Relaxed structures: P4/mcc TaTe4(110) on R-3m SrCN2(01-12)

1 cell of TaTe4(110) on 3 of SrCN2(01-12), with [001] along [20-2-1]; the film is strained by +4.2% and −1.0% in the plane and −1.6% along its normal. The learned potential PET-MAD placed the film on the substrate, for up to three pairs of terminations. DFT then relaxed up to 6 Å on each side of the interface, with the rest of the substrate held and the rest of the film rigid, and the same atoms of each slab alone.

The strained slab of P4/mcc TaTe4(110) alone (6 Ta and 24 Te atoms), relaxed in r2SCAN+rVV10:
30
Lattice="3.9522 5.533 0 -7.9044 5.533 0 0 0 26.88" pbc="T T F"
Te 0.054 3.735 6.823
Te 1.118 7.154 6.828
Te -2.016 5.213 7.806
Te 3.193 5.673 7.785
Ta -1.378 2.671 9.044
Ta 0.595 5.433 9.04
Te 1.438 2.754 9.696
Te -0.231 8.111 9.708
Te -1.088 4.55 11.202
Te 2.293 6.317 11.199
Te -3.571 6.268 11.304
Te -3.138 10.132 11.3
Te 1.76 2.575 12.596
Te -0.566 8.29 12.596
Ta -5.333 5.432 13.431
Ta -3.355 8.201 13.424
Te 3.732 5.344 14.266
Te -2.542 5.527 14.264
Te 0.336 3.54 15.618
Te 0.856 7.34 15.621
Te -5.112 7.361 15.607
Te -1.609 9.044 15.609
Te -2.235 5.365 17.118
Te 3.433 5.511 17.115
Ta -1.374 2.676 17.774
Ta 0.6 5.442 17.77
Te 1.224 2.907 19.02
Te -0.024 7.972 19.03
Te -0.862 4.395 20
Te 2.062 6.48 19.996
